Relaxed structures from a DFT study of CH3CCH adsorbed on Al-terminated Al3Ti(110)

They can include metastable forms and reference structures, such as a clean host or a free molecule. Learned potentials proposed many of the starting structures, and made any amorphous part.

A slab (Al66C3H4Ti18), relaxed in rev-vdW-DF2 with the first 48 atoms held:
91
Lattice="10.842 0 0 -2.7105 12.9145 0 0 0 25" pbc="T T F"
Al 1.355 2.152 6
Al 4.066 2.152 6
Al 6.776 2.152 6
Al 9.487 2.152 6
Al -1.355 6.457 6
Al 1.355 6.457 6
Al 4.066 6.457 6
Al 6.776 6.457 6
Al -1.355 10.762 6
Al 1.355 10.762 6
Al 4.066 10.762 6
Al 6.776 10.762 6
Al 0 0 7.355
Ti 2.711 0 7.355
Al 5.421 0 7.355
Ti 8.132 0 7.355
Ti 0 4.305 7.355
Al 2.71 4.305 7.355
Ti 5.421 4.305 7.355
Al 8.132 4.305 7.355
Al 0 8.61 7.355
Ti 2.711 8.61 7.355
Al 5.421 8.61 7.355
Ti 8.131 8.61 7.355
Al 1.355 2.152 8.71
Al 4.066 2.152 8.71
Al 6.776 2.152 8.71
Al 9.487 2.152 8.71
Al -1.355 6.457 8.71
Al 1.355 6.457 8.71
Al 4.066 6.457 8.71
Al 6.776 6.457 8.71
Al -1.355 10.762 8.71
Al 1.355 10.762 8.71
Al 4.066 10.762 8.71
Al 6.776 10.762 8.71
Ti 0 0 10.066
Al 2.711 0 10.066
Ti 5.421 0 10.066
Al 8.132 0 10.066
Al 0 4.305 10.066
Ti 2.71 4.305 10.066
Al 5.421 4.305 10.066
Ti 8.132 4.305 10.066
Ti 0 8.61 10.066
Al 2.711 8.61 10.066
Ti 5.421 8.61 10.066
Al 8.131 8.61 10.066
Al 4.06 2.135 11.384
Al 6.767 2.15 11.409
Al 9.483 2.159 11.406
Al 1.342 6.463 11.402
Al 4.062 6.461 11.41
Al 6.767 6.459 11.408
Al 9.473 6.459 11.401
Al 1.349 10.747 11.401
Al -1.363 10.77 11.413
Al 4.063 10.761 11.41
Al 6.772 10.751 11.4
Al 1.374 2.189 11.451
Ti 8.14 0.001 12.785
Ti -0.041 4.321 12.776
Ti 5.383 4.284 12.787
Ti 2.717 8.593 12.786
Ti 8.129 8.616 12.786
Al 10.824 0.077 12.904
Al 8.083 4.338 12.934
Al 2.697 4.368 12.868
Al 0.011 8.566 12.939
Ti -0.007 12.895 12.855
Al 2.725 12.864 12.926
Al 5.426 8.608 12.971
Al 4.008 2.163 13.989
Al 6.79 10.777 14.039
Al 6.719 2.131 14.055
Al 9.376 2.207 14.05
Al 1.342 6.445 14.069
Al 4.059 6.457 14.071
Al 6.751 6.459 14.066
Al 9.463 6.464 14.059
Al -1.315 10.701 14.055
Al 1.394 10.691 14.051
Al 4.089 10.745 14.07
Al 1.187 2.517 14.261
C 1.327 0.38 14.523
C 2.529 1.115 14.939
H -1.99 12.902 15.356
C 3.034 0.799 16.346
H 0.609 12.646 16.409
H 3.916 1.392 16.638
H 2.247 0.985 17.098

A slab (Al66C3H4Ti18), relaxed in rev-vdW-DF2 with the first 48 atoms held:
91
Lattice="10.842 0 0 -2.7105 12.9145 0 0 0 25" pbc="T T F"
Al 1.355 2.152 6
Al 4.066 2.152 6
Al 6.776 2.152 6
Al 9.487 2.152 6
Al -1.355 6.457 6
Al 1.355 6.457 6
Al 4.066 6.457 6
Al 6.776 6.457 6
Al -1.355 10.762 6
Al 1.355 10.762 6
Al 4.066 10.762 6
Al 6.776 10.762 6
Al 0 0 7.355
Ti 2.711 0 7.355
Al 5.421 0 7.355
Ti 8.132 0 7.355
Ti 0 4.305 7.355
Al 2.71 4.305 7.355
Ti 5.421 4.305 7.355
Al 8.132 4.305 7.355
Al 0 8.61 7.355
Ti 2.711 8.61 7.355
Al 5.421 8.61 7.355
Ti 8.131 8.61 7.355
Al 1.355 2.152 8.71
Al 4.066 2.152 8.71
Al 6.776 2.152 8.71
Al 9.487 2.152 8.71
Al -1.355 6.457 8.71
Al 1.355 6.457 8.71
Al 4.066 6.457 8.71
Al 6.776 6.457 8.71
Al -1.355 10.762 8.71
Al 1.355 10.762 8.71
Al 4.066 10.762 8.71
Al 6.776 10.762 8.71
Ti 0 0 10.066
Al 2.711 0 10.066
Ti 5.421 0 10.066
Al 8.132 0 10.066
Al 0 4.305 10.066
Ti 2.71 4.305 10.066
Al 5.421 4.305 10.066
Ti 8.132 4.305 10.066
Ti 0 8.61 10.066
Al 2.711 8.61 10.066
Ti 5.421 8.61 10.066
Al 8.131 8.61 10.066
Al 1.362 2.135 11.447
Al 6.774 2.154 11.38
Al 9.483 2.153 11.379
Al -1.353 6.464 11.405
Al 1.358 6.457 11.403
Al 4.064 6.457 11.403
Al 6.776 6.462 11.408
Al -1.351 10.766 11.407
Al 1.355 10.759 11.394
Al 4.06 10.768 11.406
Al 6.781 10.767 11.409
Al 4.057 2.134 11.467
Ti -0.013 4.308 12.77
Ti 5.445 4.312 12.769
Ti 2.713 8.601 12.781
Ti 8.131 8.614 12.784
Ti 5.416 12.912 12.771
Ti 2.707 0.039 12.934
Al 2.716 4.257 12.93
Al 8.137 4.327 12.94
Al 2.721 12.911 12.912
Al 8.104 12.89 12.886
Al 0.001 8.593 12.951
Al 5.422 8.592 12.97
Al 6.839 2.169 14.019
Al 9.43 2.157 14.019
Al 1.37 10.728 14.036
Al 1.187 2.313 14.148
Al 1.357 6.447 14.057
Al 4.072 6.441 14.056
Al -1.354 6.454 14.064
Al 6.78 6.451 14.064
Al -1.363 10.749 14.053
Al 4.066 10.743 14.059
Al 6.771 10.745 14.065
Al 4.24 2.314 14.178
C 2.035 0.889 15.201
C 3.407 0.967 15.357
H 1.447 0.226 15.864
H 2.461 12.895 16.203
C 4.124 0.219 16.451
H 0.888 12.198 16.721
H 4.147 0.853 17.356

A slab (Al66C3H4Ti18), relaxed in rev-vdW-DF2 with the first 48 atoms held:
91
Lattice="10.842 0 0 -2.7105 12.9145 0 0 0 25" pbc="T T F"
Al 1.355 2.152 6
Al 4.066 2.152 6
Al 6.776 2.152 6
Al 9.487 2.152 6
Al -1.355 6.457 6
Al 1.355 6.457 6
Al 4.066 6.457 6
Al 6.776 6.457 6
Al -1.355 10.762 6
Al 1.355 10.762 6
Al 4.066 10.762 6
Al 6.776 10.762 6
Al 0 0 7.355
Ti 2.711 0 7.355
Al 5.421 0 7.355
Ti 8.132 0 7.355
Ti 0 4.305 7.355
Al 2.71 4.305 7.355
Ti 5.421 4.305 7.355
Al 8.132 4.305 7.355
Al 0 8.61 7.355
Ti 2.711 8.61 7.355
Al 5.421 8.61 7.355
Ti 8.131 8.61 7.355
Al 1.355 2.152 8.71
Al 4.066 2.152 8.71
Al 6.776 2.152 8.71
Al 9.487 2.152 8.71
Al -1.355 6.457 8.71
Al 1.355 6.457 8.71
Al 4.066 6.457 8.71
Al 6.776 6.457 8.71
Al -1.355 10.762 8.71
Al 1.355 10.762 8.71
Al 4.066 10.762 8.71
Al 6.776 10.762 8.71
Ti 0 0 10.066
Al 2.711 0 10.066
Ti 5.421 0 10.066
Al 8.132 0 10.066
Al 0 4.305 10.066
Ti 2.71 4.305 10.066
Al 5.421 4.305 10.066
Ti 8.132 4.305 10.066
Ti 0 8.61 10.066
Al 2.711 8.61 10.066
Ti 5.421 8.61 10.066
Al 8.131 8.61 10.066
Al 1.342 2.143 11.4
Al 9.478 2.145 11.404
Al 4.059 2.152 11.406
Al 6.767 2.152 11.407
Al 4.061 6.473 11.379
Al 6.77 6.461 11.411
Al 9.484 6.453 11.403
Al 1.345 10.749 11.403
Al -1.358 10.767 11.386
Al 4.06 10.774 11.412
Al 6.777 10.763 11.411
Al 1.371 6.436 11.463
Ti 2.708 0.007 12.784
Ti 8.134 0.006 12.78
Ti -0.038 4.282 12.771
Ti 5.39 4.318 12.782
Ti 8.148 8.61 12.785
Al 5.435 0.059 12.932
Al 2.699 4.23 12.863
Al 8.09 4.261 12.928
Ti 2.695 8.63 12.899
Al 5.433 8.661 12.925
Al 10.838 0.008 12.954
Al -0.001 8.524 12.997
Al 4.051 6.416 13.978
Al 9.379 6.388 14.043
Al -1.348 10.772 14.009
Al 1.392 10.862 14.025
Al 1.339 2.15 14.063
Al 9.469 2.143 14.059
Al 4.056 2.154 14.073
Al 6.76 2.162 14.075
Al 6.735 6.48 14.055
Al 4.096 10.83 14.066
Al 6.794 10.781 14.071
Al 1.188 6.082 14.245
C 1.334 8.182 14.678
C 2.578 7.437 14.89
H 3.012 7.6 15.893
H -0.282 9.102 15.882
C 0.716 8.654 15.999
H 1.372 9.399 16.491
H 0.615 7.803 16.696

A slab (Al66C3H4Ti18), relaxed in rev-vdW-DF2 with the first 48 atoms held:
91
Lattice="10.842 0 0 -2.7105 12.9145 0 0 0 25" pbc="T T F"
Al 1.355 2.152 6
Al 4.066 2.152 6
Al 6.776 2.152 6
Al 9.487 2.152 6
Al -1.355 6.457 6
Al 1.355 6.457 6
Al 4.066 6.457 6
Al 6.776 6.457 6
Al -1.355 10.762 6
Al 1.355 10.762 6
Al 4.066 10.762 6
Al 6.776 10.762 6
Al 0 0 7.355
Ti 2.711 0 7.355
Al 5.421 0 7.355
Ti 8.132 0 7.355
Ti 0 4.305 7.355
Al 2.71 4.305 7.355
Ti 5.421 4.305 7.355
Al 8.132 4.305 7.355
Al 0 8.61 7.355
Ti 2.711 8.61 7.355
Al 5.421 8.61 7.355
Ti 8.131 8.61 7.355
Al 1.355 2.152 8.71
Al 4.066 2.152 8.71
Al 6.776 2.152 8.71
Al 9.487 2.152 8.71
Al -1.355 6.457 8.71
Al 1.355 6.457 8.71
Al 4.066 6.457 8.71
Al 6.776 6.457 8.71
Al -1.355 10.762 8.71
Al 1.355 10.762 8.71
Al 4.066 10.762 8.71
Al 6.776 10.762 8.71
Ti 0 0 10.066
Al 2.711 0 10.066
Ti 5.421 0 10.066
Al 8.132 0 10.066
Al 0 4.305 10.066
Ti 2.71 4.305 10.066
Al 5.421 4.305 10.066
Ti 8.132 4.305 10.066
Ti 0 8.61 10.066
Al 2.711 8.61 10.066
Ti 5.421 8.61 10.066
Al 8.131 8.61 10.066
Al 6.774 2.146 11.411
Al 1.359 2.159 11.411
Al 4.066 2.151 11.411
Al 9.486 2.155 11.413
Al -1.35 6.462 11.4
Al 1.368 6.458 11.402
Al 4.058 6.451 11.402
Al 6.776 6.458 11.401
Al -1.354 10.765 11.394
Al 4.055 10.765 11.405
Al 6.771 10.761 11.403
Al 1.369 10.763 11.452
Ti 8.137 8.612 12.742
Ti 0.007 4.338 12.808
Ti 5.423 4.326 12.804
Al 5.494 8.618 12.807
Al -0.059 8.655 12.788
Ti 0.003 12.897 12.805
Ti 5.418 12.895 12.799
Ti 2.739 8.589 12.915
Al 0.002 0.025 12.978
Al 8.134 4.298 12.982
Al 2.716 4.377 13.029
Al 2.707 12.858 13.011
Al 1.275 6.524 14.044
Al 4.151 6.51 14.048
Al 4.157 10.722 14.047
Al 6.771 2.149 14.063
Al 1.367 2.167 14.064
Al 4.066 2.16 14.057
Al 9.487 2.157 14.072
Al 6.807 6.479 14.059
Al 9.462 6.486 14.052
Al 6.806 10.749 14.061
Al -1.393 10.752 14.05
Al 1.248 10.74 14.167
C 2.68 9.464 14.936
C 2.638 7.946 14.966
H 3.009 9.85 15.919
C 2.647 7.413 16.404
H 2.644 6.311 16.48
H 3.54 7.779 16.946
H 1.764 7.789 16.952

A slab (Al66C3H4Ti18), relaxed in rev-vdW-DF2 with the first 48 atoms held:
91
Lattice="10.842 0 0 -2.7105 12.9145 0 0 0 25" pbc="T T F"
Al 1.355 2.152 6
Al 4.066 2.152 6
Al 6.776 2.152 6
Al 9.487 2.152 6
Al -1.355 6.457 6
Al 1.355 6.457 6
Al 4.066 6.457 6
Al 6.776 6.457 6
Al -1.355 10.762 6
Al 1.355 10.762 6
Al 4.066 10.762 6
Al 6.776 10.762 6
Al 0 0 7.355
Ti 2.711 0 7.355
Al 5.421 0 7.355
Ti 8.132 0 7.355
Ti 0 4.305 7.355
Al 2.71 4.305 7.355
Ti 5.421 4.305 7.355
Al 8.132 4.305 7.355
Al 0 8.61 7.355
Ti 2.711 8.61 7.355
Al 5.421 8.61 7.355
Ti 8.131 8.61 7.355
Al 1.355 2.152 8.71
Al 4.066 2.152 8.71
Al 6.776 2.152 8.71
Al 9.487 2.152 8.71
Al -1.355 6.457 8.71
Al 1.355 6.457 8.71
Al 4.066 6.457 8.71
Al 6.776 6.457 8.71
Al -1.355 10.762 8.71
Al 1.355 10.762 8.71
Al 4.066 10.762 8.71
Al 6.776 10.762 8.71
Ti 0 0 10.066
Al 2.711 0 10.066
Ti 5.421 0 10.066
Al 8.132 0 10.066
Al 0 4.305 10.066
Ti 2.71 4.305 10.066
Al 5.421 4.305 10.066
Ti 8.132 4.305 10.066
Ti 0 8.61 10.066
Al 2.711 8.61 10.066
Ti 5.421 8.61 10.066
Al 8.131 8.61 10.066
Al 6.774 2.146 11.412
Al 1.359 2.16 11.411
Al 4.067 2.151 11.41
Al 9.485 2.153 11.414
Al -1.356 6.457 11.404
Al 1.362 6.452 11.406
Al 4.053 6.457 11.398
Al 6.771 6.462 11.398
Al -1.35 10.761 11.401
Al 1.366 10.766 11.401
Al 6.776 10.765 11.396
Al 4.052 10.762 11.454
Ti 8.128 8.612 12.742
Ti -0.001 4.331 12.806
Ti 5.414 4.334 12.806
Al -0.072 8.613 12.806
Al 5.481 8.662 12.789
Ti 0.004 12.898 12.798
Ti 5.419 12.893 12.807
Ti 2.684 8.588 12.915
Al 0.003 0.024 12.978
Al 8.127 4.298 12.982
Al 2.706 4.378 13.03
Al 2.713 12.859 13.011
Al 4.147 6.524 14.037
Al 6.801 6.485 14.048
Al 1.264 10.722 14.043
Al 1.365 2.163 14.063
Al 4.064 2.16 14.055
Al 6.768 2.152 14.065
Al 9.483 2.156 14.073
Al 1.27 6.51 14.056
Al 9.455 6.48 14.063
Al -1.383 10.748 14.055
Al 6.817 10.752 14.056
Al 4.172 10.742 14.171
C 2.737 9.465 14.935
C 2.787 7.946 14.964
H 2.397 9.846 15.917
C 2.808 7.414 16.403
H 2.824 6.312 16.479
H 3.696 7.8 16.936
H 1.921 7.771 16.959
